Relaxed surfaces of YKP4Zn4 (P-3m1)

Miller indices refer to the conventional cell with roughly a = 4.0 Å, c = 14.3 Å. A slab's termination, or an adsorbate's site, needn't be the most stable one. Unless it was free, the lattice is the bulk crystal's, which may come from another functional.

A (01-12) slab (4 K, 16 P, 4 Y and 16 Zn atoms), relaxed in r2SCAN+rVV10:
40
Lattice="3.9954 0 0 0 16.0634 0 0 0 26.8832" pbc="T T F"
K 0 6.574 8.196
Zn 0 2.812 8.395
Zn 1.998 11.33 8.376
P 0 12.675 8.446
P 1.998 3.901 8.532
P 1.998 9.088 8.71
Y 1.998 14.519 8.959
P 0 0.488 9.076
Zn 1.998 1.741 9.841
Zn 0 9.733 9.774
Zn 1.998 4.719 10.749
Zn 0 12.729 10.912
P 1.998 14.062 11.631
P 0 5.428 11.701
K 1.998 8.023 11.819
Y 0 0.002 11.925
P 0 10.633 11.985
P 1.998 2.002 12.218
Zn 0 3.335 12.793
Zn 1.998 11.376 12.936
Zn 0 6.178 13.947
Zn 1.998 14.219 14.09
P 0 15.552 14.665
P 1.998 6.921 14.898
Y 1.998 1.488 14.959
K 0 9.532 15.064
P 1.998 12.126 15.183
P 0 3.492 15.253
Zn 1.998 4.825 15.971
Zn 0 12.835 16.135
Zn 0 15.813 17.042
Zn 1.998 7.821 17.109
P 1.998 1.002 17.808
Y 0 3.035 17.924
P 0 8.466 18.173
P 1.998 4.879 18.437
P 0 13.653 18.351
Zn 0 6.224 18.508
Zn 1.998 14.742 18.489
K 1.998 10.98 18.687

A (0001) slab (2 K, 8 P, 2 Y and 8 Zn atoms), relaxed in r2SCAN+rVV10:
20
Lattice="3.9954 0 0 0 6.9203 0 0 0 30.0563" pbc="T T F"
K 0 0.055 8.039
P 0 2.302 10.107
P 1.998 5.764 10.081
Zn 0 4.578 10.319
Zn 1.998 1.178 10.513
Zn 0 2.321 12.474
Zn 1.998 5.758 12.459
P 1.998 1.149 13.374
P 0 4.622 13.366
Y 1.998 3.464 15.023
Y 0 6.916 15.034
P 0 2.311 16.682
P 1.998 5.759 16.69
Zn 1.998 1.14 17.582
Zn 0 4.622 17.597
Zn 0 2.282 19.543
Zn 1.998 5.803 19.737
P 1.998 1.158 19.95
P 0 4.616 19.975
K 1.998 3.405 22.017

A (01-11) slab (8 K, 32 P, 8 Y and 32 Zn atoms), relaxed in r2SCAN+rVV10:
80
Lattice="7.9909 0 0 -1.9977 14.9036 0 0 0 29.0224" pbc="T T F"
K 0 9.619 5.863
P 2.005 9.75 8.132
P 5.986 9.75 8.132
Zn 1.999 11.99 8.362
Zn 5.992 11.99 8.362
P 0 13.278 8.697
P 3.995 13.267 8.719
Zn 0 10.084 9.317
Zn 3.995 10.08 9.285
Y -0.002 0.011 9.643
Y 3.997 0.011 9.643
Zn 1.998 4.332 10.059
Zn 5.993 4.333 10.059
P 1.998 1.936 10.213
P 5.993 1.937 10.212
P 0 5.342 10.464
P 3.995 5.34 10.472
K 2 7.847 10.783
K 5.991 7.847 10.783
Zn 0 12.692 11.119
Zn 3.996 12.692 11.127
Zn 0 2.978 11.245
Zn 3.995 2.978 11.247
P 0 10.394 11.681
P 3.995 10.388 11.665
P 1.996 13.832 12.124
P 5.995 13.832 12.124
Zn 0 5.63 12.815
Zn 3.995 5.629 12.821
Zn 2.002 10.887 12.77
Zn 5.989 10.887 12.77
Y 1.998 0.819 12.866
Y 5.993 0.818 12.867
P 0 2.703 13.612
P 3.996 2.702 13.612
P 1.996 6.156 13.894
P 5.995 6.157 13.894
Zn 1.998 3.87 14.482
Zn 5.993 3.871 14.482
K 0 8.658 14.512
K 3.995 8.656 14.51
Zn 1.997 13.443 14.541
Zn 5.994 13.443 14.54
P 2 11.157 15.129
P 5.991 11.157 15.129
P 0 14.612 15.41
P 3.996 14.61 15.411
Y 0 1.592 16.156
Y 3.995 1.591 16.157
Zn 0 11.685 16.201
Zn 3.996 11.684 16.208
Zn 1.993 6.427 16.252
Zn 5.998 6.427 16.252
P 1.999 3.481 16.898
P 5.992 3.481 16.898
P 3.995 6.92 17.342
P 0 6.925 17.357
Zn 0 14.336 17.776
Zn 3.995 14.335 17.777
Zn 0 4.621 17.895
Zn 3.996 4.622 17.904
K 1.996 9.467 18.239
K 5.995 9.467 18.239
P 0 11.973 18.551
P 3.995 11.972 18.558
P 0 0.473 18.811
P 3.996 0.474 18.809
Zn 1.997 12.981 18.963
Zn 5.994 12.981 18.963
Y 1.996 2.399 19.379
Y 5.995 2.399 19.379
Zn 0 7.234 19.738
Zn 3.995 7.229 19.706
P 0 4.047 20.303
P 3.995 4.036 20.326
Zn 1.997 5.324 20.661
Zn 5.994 5.324 20.66
P 1.99 7.564 20.891
P 6.001 7.564 20.891
K 3.995 7.695 23.159

A (01-13) slab (4 K, 16 P, 4 Y and 16 Zn atoms), relaxed in r2SCAN+rVV10 with the first 15 atoms held:
40
Lattice="3.9954 0 0 -1.9977 17.8297 0 0 0 27.4572" pbc="T T F"
Zn 0 16.418 11.938
Y 1.998 2.015 12.322
P 0 4.034 12.295
P 1.998 17.825 12.349
Zn 1.998 5.441 12.706
P 0 14.491 13.318
Zn 1.998 8.424 13.407
K 1.998 11.937 13.729
P 0 9.383 14.139
Zn 1.998 15.449 14.051
Zn 0 0.602 14.752
Y 0 4.029 15.135
P 1.998 6.048 15.108
P 1.998 2.01 15.163
Zn 0 7.456 15.519
Zn 1.998 4.286 8.415
P 0 5.323 8.425
P 1.998 1.999 9.494
P 0 15.902 9.519
Y 0 0.003 9.634
Zn 1.998 14.569 9.681
Zn 0 3.407 9.96
Zn 0 6.5 10.438
K 0 9.864 10.391
P 1.998 12.413 10.404
P 1.998 7.333 11.321
Zn 0 13.221 11.307
Zn 0 10.622 16.149
P 1.998 16.536 16.203
K 0 13.937 16.521
Zn 0 17.581 16.861
P 1.998 11.481 17.099
Zn 1.998 2.736 17.439
Y 1.998 6.097 17.801
Zn 1.998 9.322 17.794
P 0 4.05 18.049
P 0 7.981 17.97
P 1.998 0.781 19.073
Zn 0 1.909 19.075
K 1.998 16.29 19.408

A (11-22) slab (6 K, 24 P, 6 Y and 24 Zn atoms), relaxed in r2SCAN+rVV10:
60
Lattice="6.9203 0 0 0 15.0368 0 0 0 27.8109" pbc="T T F"
P 2.354 9.559 7.517
Zn 4.486 9.834 8.294
K 3.685 6.616 8.518
Zn 2.549 11.503 8.681
P 4.729 12.462 8.726
Y 0.007 13.959 9.379
Zn 1.35 8.997 9.536
P 2.206 0.631 9.64
P 5.951 8.716 9.635
Zn 4.422 1.379 10.065
P 4.596 3.668 10.191
Zn 5.838 11.02 10.357
P 1.184 11.912 10.626
Zn 2.451 2.934 10.67
K 0.066 5.886 10.81
Y 3.469 13.508 10.998
P 5.757 0.043 11.54
P 2.413 8.152 11.476
Zn 4.731 8.428 11.622
Zn 1.112 0.883 11.818
Zn 5.618 2.912 12.223
Zn 2.357 10.41 12.215
P 1.015 3.233 12.432
P 4.637 11.307 12.505
K 3.483 5.395 12.812
Y 0.002 12.902 13.036
P 5.86 7.587 13.509
Zn 1.258 7.891 13.509
P 2.278 14.551 13.473
Zn 4.567 0.375 13.724
Zn 5.814 9.884 14.086
Zn 2.202 2.368 14.302
P 4.521 2.673 14.302
P 1.182 10.746 14.338
Y 3.458 12.395 14.775
K 6.898 4.865 14.998
P 5.743 13.99 15.306
P 2.445 7.027 15.379
Zn 4.763 7.348 15.588
Zn 1.103 14.886 15.596
Zn 2.348 9.376 15.993
Zn 5.649 1.831 16.189
P 1.047 2.108 16.335
P 4.623 10.216 16.271
Y 6.911 11.788 16.813
K 3.394 4.374 17.001
Zn 1.009 7.326 17.141
P 2.276 13.385 17.185
Zn 4.543 14.277 17.454
P 5.784 6.592 17.62
Zn 5.958 8.881 17.746
P 4.429 1.544 18.176
P 1.254 9.628 18.171
Zn 2.11 1.262 18.275
Y 3.453 11.337 18.432
P 5.651 12.835 19.085
Zn 0.911 13.793 19.13
K 6.695 3.643 19.293
Zn 5.894 0.425 19.517
P 1.106 0.7 20.294

A (11-24) slab (6 K, 24 P, 6 Y and 24 Zn atoms), relaxed in r2SCAN+rVV10:
60
Lattice="6.9203 0 0 0 16.5529 0 0 0 26.206" pbc="T T F"
P 2.283 10.66 7.824
P 2.393 1.451 7.994
K 3.677 7.404 8.19
Zn 4.564 2.15 8.622
Zn 4.392 10.621 8.622
Y 3.582 15.836 9.034
P 4.652 4.377 9.231
Zn 2.518 3.453 9.431
Zn 2.467 12.244 9.446
P 5.852 0.483 9.682
P 5.913 9.373 9.722
Zn 1.323 9.624 9.676
P 4.621 13.273 9.679
Zn 1.191 1.243 10.073
K 0.099 6.308 10.248
Y 6.814 14.708 10.729
Zn 5.823 11.455 10.903
Zn 5.668 3.162 11.011
P 1.071 3.383 11.249
P 2.378 8.398 11.389
P 1.131 12.285 11.401
P 2.294 16.086 11.451
Zn 4.701 8.596 11.588
Zn 4.664 0.379 11.846
K 3.467 5.394 12.11
Y 3.446 13.67 12.218
Zn 2.304 10.443 12.573
Zn 2.226 2.136 12.875
P 4.547 2.434 12.982
P 4.629 11.215 13.05
P 5.834 7.368 13.224
P 5.751 15.14 13.156
Zn 1.234 7.666 13.331
Zn 1.156 15.912 13.633
Y 0.014 12.685 13.988
K 6.913 4.408 14.096
Zn 5.716 9.424 14.36
Zn 5.679 1.206 14.618
P 1.082 1.404 14.817
P 1.167 10.269 14.755
P 2.329 14.07 14.805
P 2.389 6.419 14.957
Zn 4.712 6.64 15.195
Zn 4.557 14.9 15.303
Y 3.567 11.647 15.477
K 3.361 3.494 15.958
Zn 2.27 8.559 16.133
Zn 2.137 0.178 16.53
P 4.467 0.429 16.484
P 4.528 9.319 16.524
P 5.759 13.082 16.527
Zn 0.942 6.349 16.775
Zn 0.994 14.111 16.76
P 5.728 5.425 16.975
Y 6.799 10.519 17.172
Zn 5.817 7.652 17.584
Zn 5.989 15.734 17.584
K 6.704 2.398 18.016
P 1.067 8.351 18.212
P 1.177 15.695 18.382
